Relaxed surfaces of MgCr2O4 (Fd-3m)

Miller indices refer to the conventional cell with roughly a = 8.3 Å. A slab's termination, or an adsorbate's site, needn't be the most stable one. Unless it was free, the lattice is the bulk crystal's, which may come from another functional.

A (100) slab (16 Cr, 8 Mg and 32 O atoms, net moment 0.9 μB), relaxed in r2SCAN with the first 25 atoms held:
56
Lattice="5.8795 0 0 0 5.8795 0 0 0 30.1092" pbc="T T F"
Cr 4.422 1.47 11.445
Cr 4.397 4.41 11.445
O 3.063 2.932 11.546
O 5.756 2.947 11.546
Mg 1.47 0 12.49
O 4.402 1.593 13.435
O 4.417 4.286 13.435
Cr 0 2.927 13.536
Cr 2.94 2.952 13.536
O 1.477 1.593 13.638
O 1.462 4.286 13.638
Mg 4.41 0 14.582
O 0.123 2.947 15.527
O 2.816 2.932 15.527
Cr 1.458 1.47 15.628
Cr 1.482 4.41 15.628
O 2.816 0.008 15.729
O 0.123 5.872 15.729
Mg 4.41 2.94 16.674
O 1.477 1.346 17.619
O 1.462 4.533 17.619
Cr 0 0.012 17.72
Cr 2.94 5.867 17.72
O 4.402 1.346 17.821
O 4.417 4.533 17.821
O 0.234 2.932 7.272
O 2.708 2.948 7.271
O 2.731 0.022 7.438
Cr 1.491 1.499 7.418
Cr 1.45 4.38 7.418
O 0.211 5.855 7.438
Mg 4.41 2.94 8.189
Cr 5.851 0.019 9.344
O 1.481 1.328 9.316
O 1.46 4.551 9.315
Cr 2.969 5.86 9.344
O 4.398 1.361 9.46
O 4.421 4.518 9.46
Mg 1.47 2.939 10.41
O 3.072 0.005 11.364
O 5.747 5.874 11.364
Mg 1.434 2.938 18.735
O 3.088 0.008 19.671
Cr 4.372 1.497 19.807
O 3.032 2.93 19.803
Cr 4.34 4.376 19.79
O 5.711 2.95 19.905
O 5.741 5.871 19.868
Mg 1.688 5.863 20.908
O 4.27 1.576 21.832
Cr 5.768 2.916 21.808
O 4.281 4.264 21.825
Cr 2.694 2.925 22.008
O 1.161 1.491 22.071
O 1.157 4.35 22.071
Mg 5.389 5.859 22.138

A (311) slab (40 Cr, 20 Mg and 80 O atoms, net moment 2 μB), relaxed in r2SCAN:
140
Lattice="10.2262 0 0 -3.4653 11.2754 0 0 0 26.8623" pbc="T T F"
Cr 6.038 0.381 7.412
O 4.199 10.714 7.715
O 6.92 1.93 7.775
O 6.319 5.093 7.756
O 5.584 7.818 7.759
O 0.972 4.897 7.874
O -0.748 10.475 7.866
O 1.8 2.068 7.973
O 0.072 7.677 8.02
Mg -2.542 9.927 8.244
Mg -0.817 4.422 8.272
Cr 3.346 0.981 8.449
Cr 6.625 6.632 8.432
Cr 8.461 1.009 8.501
Cr 2.439 3.847 8.534
Cr 0.66 9.394 8.523
Cr 1.628 6.558 8.557
Mg 4.273 8.959 8.637
Mg 5.939 3.418 8.659
O 3.211 5.562 8.943
O 1.541 11.219 8.879
O 4.106 2.775 9.048
O 2.391 8.398 9.032
O 10.115 0.069 9.09
O 9.355 2.672 9.107
O 8.412 5.796 9.169
O -2.527 8.262 9.204
Cr 0.853 1.756 9.63
Cr -0.864 7.404 9.713
O 7.822 0.78 10.284
O 2.518 0.893 10.274
O 1.753 3.422 10.275
O 6.072 6.421 10.263
O 0.84 6.532 10.304
O 0.084 9.104 10.311
O 6.894 3.599 10.422
O 5.166 9.226 10.429
Mg 5.954 0.227 10.616
Mg 4.2 5.853 10.565
Cr 3.426 2.545 10.916
Cr 8.51 2.549 10.932
Cr 7.645 5.378 10.948
Cr 1.74 8.195 10.928
Cr 6.782 8.163 10.947
Cr 5.925 10.992 10.946
Mg 0.856 4.839 11.291
Mg -0.897 10.503 11.286
O -0.097 1.502 11.414
O -1.82 7.136 11.471
O 5.037 1.617 11.634
O 4.268 4.203 11.65
O -1.014 4.302 11.564
O 3.33 7.257 11.648
O -2.745 9.928 11.57
O 2.556 9.853 11.653
Cr 5.966 3.306 12.159
Cr 4.251 8.939 12.169
O 7.671 2.427 12.726
O 6.889 4.976 12.748
O 5.168 10.622 12.741
O 2.729 2.321 12.785
O 1.014 7.958 12.785
O 5.937 8.063 12.751
O 1.805 5.125 12.966
O 0.068 10.763 12.959
Mg 0.87 1.769 13.112
Mg -0.844 7.41 13.142
Cr 8.539 4.086 13.434
Cr 1.687 9.71 13.45
Cr 6.81 9.724 13.437
Cr 4.28 1.267 13.458
Cr 3.416 4.066 13.455
Cr 2.567 6.901 13.457
Mg 7.697 0.75 13.75
Mg 5.971 6.382 13.766
O 5.055 3.039 13.919
O 3.325 8.681 13.926
O 0.908 0.099 14.147
O 5.839 0.195 14.098
O -0.06 3.168 14.136
O 4.115 5.828 14.107
O -1.795 8.802 14.149
O -0.828 5.732 14.162
Cr 0.873 4.831 14.703
Cr -0.868 10.481 14.697
O 0.831 9.595 15.246
O 3.515 0.886 15.262
O 7.853 3.848 15.297
O 2.572 3.956 15.264
O 1.794 6.519 15.26
O 6.123 9.492 15.296
O 8.677 1.028 15.42
O 6.936 6.662 15.458
Mg 5.989 3.31 15.608
Mg 4.274 8.938 15.609
Cr -0.805 2.799 15.956
Cr -1.683 5.593 15.957
Cr 3.418 5.617 15.966
Cr -2.546 8.447 15.959
Cr -3.416 11.246 15.951
Cr 1.671 11.254 15.956
Mg 2.642 2.298 16.342
Mg 0.895 7.93 16.258
O -0.045 4.577 16.45
O -1.777 10.214 16.447
O 6.021 1.631 16.616
O 0.763 1.729 16.599
O 5.067 4.715 16.627
O -0.977 7.367 16.575
O 3.304 10.322 16.605
O 4.295 7.275 16.651
Cr 7.732 0.737 17.176
Cr 6.006 6.373 17.224
O 8.647 2.365 17.723
O 5.923 11.156 17.711
O 7.705 5.48 17.773
O 6.923 8.063 17.772
O 2.755 5.396 17.86
O 1.912 8.226 17.943
O 1.016 11.011 17.861
O 3.658 2.598 17.952
Mg 0.887 4.791 18.226
Mg -0.888 10.501 18.235
Cr 0.23 1.556 18.438
Cr 5.22 1.568 18.363
Cr 4.401 4.314 18.385
Cr -1.613 7.171 18.372
Cr 3.564 7.186 18.435
Cr 2.739 10.029 18.403
Mg 7.661 3.739 18.638
Mg 5.958 9.492 18.668
O 6.803 0.486 18.877
O 5.069 6.118 18.906
O 5.866 3.253 19.022
O 4.167 8.923 19.037
O 1.302 0.4 19.106
O 0.535 3.098 19.101
O -0.137 6.221 19.129
O -0.939 8.754 19.172
Cr 0.727 7.854 19.341

A (310) slab (32 Cr, 16 Mg and 64 O atoms, net moment 0.5 μB), relaxed in r2SCAN with the first 42 atoms held:
112
Lattice="8.367 0 0 0 13.147 0 0 0 24.356" pbc="T T F"
O 2.193 6.512 10.402
O 6.174 13.099 10.395
Mg 5.229 3.287 10.509
Cr 4.183 6.585 10.503
Mg 3.138 9.86 10.509
Cr 4.183 13.136 10.514
O 2.193 0.062 10.616
O 6.174 6.622 10.623
O 0.101 2.079 11.104
O 8.266 8.659 11.118
O 4.082 1.858 11.215
Cr 2.092 1.978 11.177
O 4.285 8.438 11.228
Cr 6.275 8.54 11.155
O 1.991 3.896 11.71
O 6.376 10.456 11.716
Mg 7.321 0.657 11.823
Cr 0 3.933 11.829
Mg 1.046 7.231 11.823
Cr 0 10.529 11.818
O 6.376 4.006 11.931
O 1.991 10.566 11.937
O 4.285 6.023 12.419
O 4.082 12.603 12.432
O 8.266 5.802 12.529
Cr 6.275 5.922 12.492
O 0.101 12.383 12.543
Cr 2.092 12.484 12.47
O 2.193 1.253 13.031
O 6.174 7.84 13.024
Cr 4.183 1.326 13.133
Mg 3.138 4.601 13.138
Cr 4.183 7.877 13.144
Mg 5.229 11.175 13.138
O 2.193 7.95 13.245
O 6.174 1.363 13.252
O 8.266 3.401 13.747
O 0.101 9.967 13.734
Cr 6.275 3.281 13.784
O 4.082 9.746 13.844
Cr 2.092 9.866 13.806
O 4.285 3.18 13.857
O 4.379 3.466 7.207
O 3.98 10.044 7.199
O 8.072 3.15 7.287
O 0.328 9.74 7.325
Cr 2.02 10.139 7.438
Cr 6.371 3.557 7.453
O 6.07 5.348 7.799
O 2.285 11.904 7.805
Mg 3.305 2.12 7.987
Cr 4.177 5.187 7.982
O 2.223 5.345 8.031
Mg 5.068 8.691 7.982
Cr 4.207 11.787 7.97
O 6.135 11.888 8.038
O 4.296 0.551 8.578
Cr 6.352 0.578 8.597
O 8.198 0.759 8.589
Cr 2.024 7.148 8.618
O 4.07 7.139 8.573
O 0.164 7.318 8.598
O 6.341 2.537 9.089
Cr 8.352 2.603 9.104
Mg 7.357 5.923 9.132
Cr 0.019 9.148 9.118
O 2.034 9.136 9.073
Mg 1.003 12.519 9.138
O 1.997 2.656 9.3
O 6.38 9.245 9.286
Cr 2.05 4.585 9.802
O 4.069 4.716 9.845
Cr 6.325 11.171 9.83
O 4.298 11.276 9.82
O 0.083 4.483 9.939
O 8.292 11.053 9.918
Cr 0.012 5.257 14.408
O 1.984 11.762 14.433
Cr 8.351 11.804 14.422
Mg 1.077 2.01 14.488
O 6.379 5.172 14.454
O 1.998 5.338 14.549
Mg 7.29 8.583 14.484
O 6.365 11.915 14.541
O 8.281 0.55 15.148
O 4.301 0.804 15.062
Cr 2.082 7.259 15.148
O 4.059 7.396 15.081
Cr 6.284 0.679 15.165
O 0.076 7.132 15.171
O 6.158 2.58 15.686
Cr 4.143 2.686 15.68
O 2.206 9.16 15.698
Cr 4.228 9.293 15.668
O 2.266 2.739 15.861
Mg 5.135 6.072 15.904
O 6.1 9.284 15.868
Mg 3.198 12.644 15.886
O 0.198 4.57 16.341
Cr 2.19 4.62 16.314
O 8.152 11.13 16.348
Cr 6.146 11.168 16.291
O 4.144 4.45 16.431
O 4.196 11.037 16.443
Mg 6.675 4.13 16.656
Mg 1.669 10.688 16.705
Cr 8.318 6.373 16.93
O 1.916 6.484 16.935
Cr 0.025 12.957 16.913
O 6.425 13.018 16.938
O 6.529 5.979 17.26
O 1.811 12.552 17.254

A (331) slab (48 Cr, 24 Mg and 96 O atoms), relaxed in r2SCAN:
168
Lattice="5.8795 0 0 0 25.7803 0 0 0 26.4367" pbc="T T F"
O 2.933 21.853 7.264
Cr 2.951 23.82 7.767
O 2.939 25.532 7.809
O 5.879 0.234 7.938
Mg 0.067 5.553 8.042
O 2.783 13.11 7.962
Mg 2.987 18.405 7.955
O 4.521 19.505 8.039
O 1.607 6.679 8.072
O 4.403 6.662 8.073
O 1.44 19.478 8.066
Cr 1.601 21.284 8.524
Cr 4.299 21.299 8.495
Cr 5.874 1.808 8.604
Cr 2.891 14.714 8.598
Cr 1.489 8.447 8.695
Cr 4.413 8.451 8.721
O 2.951 16.764 8.948
O 1.55 23.289 8.946
O 0.025 3.873 8.956
O 1.344 10.292 8.957
O 4.43 10.332 8.958
O 4.328 23.283 8.961
O 2.946 4.145 9.065
Mg 2.879 11.509 9.075
O 5.874 17.055 9.081
Mg 5.879 24.497 9.124
Cr 2.999 6.058 9.306
Cr 0.027 19.002 9.308
Mg 2.95 0.661 9.515
O 0.008 20.993 9.672
O 2.978 8.021 9.835
Mg 0.004 13.632 9.775
O 1.382 1.789 9.919
O 4.514 1.79 9.941
O 5.858 8.294 9.906
O 1.557 14.714 9.94
O 4.3 14.688 9.88
O 2.962 21.197 9.886
Cr 1.51 3.737 10.32
Cr 4.408 3.741 10.299
Cr 5.829 10.243 10.312
Cr 1.456 16.676 10.303
Cr 4.438 16.657 10.317
Cr 2.924 23.115 10.41
O 1.6 5.682 10.756
O 4.305 5.664 10.789
O 1.345 18.582 10.814
O 4.524 18.581 10.784
O 5.874 12.124 10.913
O 2.951 25.017 10.927
O 2.916 12.314 10.961
O 5.875 25.204 10.983
Mg 2.938 19.656 11.126
Mg 0.007 6.736 11.151
Cr 0.022 1.39 11.348
Cr 2.948 14.277 11.344
Mg 5.876 21.736 11.495
O 0.01 3.342 11.629
Mg 2.933 8.893 11.617
O 2.94 16.231 11.619
O 2.961 3.549 11.675
O 0.009 16.438 11.677
O 1.327 9.989 11.799
O 4.526 9.988 11.833
O 1.583 22.859 11.83
O 4.29 22.864 11.819
Cr 2.936 5.452 12.224
Cr 4.384 11.911 12.25
Cr 5.86 18.349 12.235
Cr 1.469 11.903 12.272
Cr 1.467 24.813 12.252
Cr 4.418 24.809 12.277
O 4.541 0.961 12.739
O 1.586 13.856 12.715
O 4.286 13.853 12.729
O 1.356 0.957 12.754
O 2.949 7.366 12.833
O 5.875 20.266 12.827
O 5.874 7.576 12.897
O 2.922 20.452 12.903
Mg 2.949 2.095 12.987
Mg 5.876 14.992 13.012
Cr 0.006 9.545 13.208
Cr 2.946 22.421 13.228
Mg 0.009 4.091 13.449
Mg 2.937 16.975 13.424
O 5.861 11.515 13.533
O 2.934 24.39 13.539
O 2.935 11.701 13.609
O 0.01 24.6 13.603
O 1.602 5.225 13.697
O 4.296 5.229 13.683
O 1.346 18.113 13.707
O 4.525 18.11 13.721
Cr 5.876 0.734 14.212
Cr 1.478 7.158 14.16
Cr 4.407 7.153 14.184
Cr 2.921 13.617 14.202
Cr 1.444 20.055 14.186
Cr 4.409 20.063 14.165
O 1.35 9.103 14.617
O 4.522 9.107 14.606
O 1.586 21.978 14.603
O 4.267 21.978 14.637
O 0.021 2.636 14.761
O 2.95 2.844 14.807
O 2.949 15.528 14.759
O 0.001 15.735 14.817
Mg 5.873 23.073 14.819
Mg 2.936 10.23 14.941
Cr 2.962 4.796 15.089
Cr 0.008 17.689 15.092
Mg 5.878 12.311 15.31
Mg 2.946 25.23 15.285
O 2.935 6.762 15.453
O 0.011 6.949 15.509
O 5.856 19.652 15.475
O 2.935 19.843 15.523
O 1.366 0.522 15.647
O 4.285 13.384 15.622
O 4.54 0.504 15.68
O 1.584 13.386 15.653
Cr 5.864 8.852 16.026
Cr 1.468 2.445 16.138
Cr 4.45 2.449 16.117
Cr 1.498 15.309 16.119
Cr 4.395 15.29 16.133
Cr 2.889 21.723 16.124
O 1.574 4.396 16.495
O 4.322 4.397 16.517
O 4.496 17.252 16.496
O 2.918 23.673 16.53
O 0.023 10.769 16.55
O 1.361 17.279 16.557
O 0.038 23.946 16.602
Mg 2.944 18.334 16.662
O 2.947 10.973 16.764
Mg 0.01 5.525 16.921
Cr 0.059 0.128 17.13
Cr 2.967 12.964 17.128
Mg 2.939 7.469 17.313
O 0.006 2.041 17.371
O 2.934 14.912 17.355
Mg 5.819 20.458 17.361
O 2.965 2.313 17.48
O 1.388 8.683 17.475
O 4.49 8.678 17.491
O 0.011 15.202 17.488
O 1.49 21.634 17.479
O 4.284 21.674 17.479
Cr 1.473 23.516 17.716
Cr 4.429 23.519 17.741
Cr 2.935 4.378 17.832
Cr 5.83 17.253 17.838
Cr 1.359 10.667 17.941
Cr 4.54 10.682 17.912
Mg 3.007 0.633 18.394
O 1.581 12.462 18.397
O 4.38 12.488 18.37
O 1.464 25.304 18.363
O 4.547 25.287 18.364
O 2.94 5.953 18.498
Mg 0.048 13.562 18.481
O 5.722 18.856 18.475
O 0 6.434 18.627
Cr 0.012 8.146 18.669
O 5.873 10.113 19.172

A (100) slab (32 Cr, 16 Mg and 64 O atoms), relaxed in r2SCAN with the first 54 atoms held:
112
Lattice="5.8795 0 0 0 11.7591 0 0 0 31.0539" pbc="T T F"
O 1.593 1.477 12.288
O 4.286 1.462 12.288
O 4.286 7.342 12.288
O 1.593 7.357 12.288
Cr 2.927 0 12.389
Cr 2.952 2.94 12.389
Cr 2.927 5.88 12.389
Cr 2.952 8.819 12.389
O 1.593 4.402 12.49
O 4.286 4.417 12.49
O 1.593 10.282 12.49
O 4.286 10.297 12.49
Mg 0 1.47 13.435
Mg 0 7.349 13.435
O 2.932 3.063 14.38
O 2.947 5.756 14.38
O 2.932 8.943 14.38
O 2.947 11.636 14.38
Cr 1.47 4.422 14.481
Cr 4.41 4.397 14.481
Cr 1.47 10.302 14.481
Cr 4.41 10.277 14.481
O 0.008 3.063 14.582
O 5.872 5.756 14.582
O 0.008 8.943 14.582
O 5.872 11.636 14.582
Mg 2.94 1.47 15.527
Mg 2.94 7.349 15.527
O 1.346 4.402 16.472
O 4.533 4.417 16.472
O 1.346 10.282 16.472
O 4.533 10.297 16.472
Cr 0.012 0 16.573
Cr 5.867 2.94 16.573
Cr 0.012 5.88 16.573
Cr 5.867 8.819 16.573
O 1.346 1.477 16.674
O 4.533 1.462 16.674
O 4.533 7.342 16.674
O 1.346 7.357 16.674
Mg 2.94 4.41 17.619
Mg 2.94 10.289 17.619
O 5.872 0.123 18.563
O 0.008 2.816 18.563
O 5.872 6.003 18.563
O 0.008 8.696 18.563
Cr 1.47 1.458 18.665
Cr 4.41 1.482 18.665
Cr 1.47 7.337 18.665
Cr 4.41 7.362 18.665
O 2.947 0.123 18.766
O 2.932 2.816 18.766
O 2.947 6.003 18.766
O 2.932 8.696 18.766
O 1.429 4.408 8.071
O 4.45 4.411 8.071
O 1.244 10.284 8.15
O 4.636 10.294 8.15
O 1.34 1.609 8.326
O 4.536 1.6 8.325
O 1.343 7.219 8.325
O 4.539 7.21 8.326
Cr 5.87 8.849 8.303
Cr 0.009 11.729 8.303
Mg 2.936 2.964 8.355
Cr 5.874 3.042 8.357
Cr 0.006 5.777 8.357
Mg 2.944 5.855 8.355
Mg 2.94 10.289 9.114
O 5.868 0.125 10.203
O 0.011 2.812 10.246
O 5.868 6.007 10.246
O 0.012 8.694 10.203
Cr 1.482 1.437 10.313
Cr 4.402 1.467 10.317
Cr 1.478 7.352 10.317
Cr 4.398 7.383 10.313
O 2.951 0.098 10.392
O 2.931 2.763 10.377
O 2.948 6.056 10.376
O 2.929 8.722 10.392
Mg 0 10.289 11.345
Mg 0 4.41 11.362
Mg 0.037 4.427 19.692
Mg 0.026 10.273 19.693
O 4.208 1.463 20.594
Cr 2.906 0 20.74
O 1.541 1.482 20.744
Cr 2.943 2.949 20.738
O 4.35 7.342 20.663
O 1.627 7.357 20.686
O 1.636 4.408 20.827
O 4.328 4.355 20.824
Cr 2.978 5.904 20.798
Cr 3.008 8.795 20.786
O 1.629 10.274 20.813
O 4.317 10.369 20.829
Mg 5.612 1.48 21.805
Mg 0.03 7.358 21.973
O 2.987 3.021 22.747
Cr 4.543 4.348 22.732
Cr 1.515 4.441 22.733
O 3.074 5.612 22.722
O 3.048 9.104 22.713
Cr 1.516 10.299 22.72
Cr 4.54 10.354 22.735
O 2.995 11.703 22.75
O 0.049 5.628 22.885
O 0.058 9.091 22.882
O 0.223 2.969 22.972
O 0.214 11.751 22.968
Mg 1.837 1.483 23.125
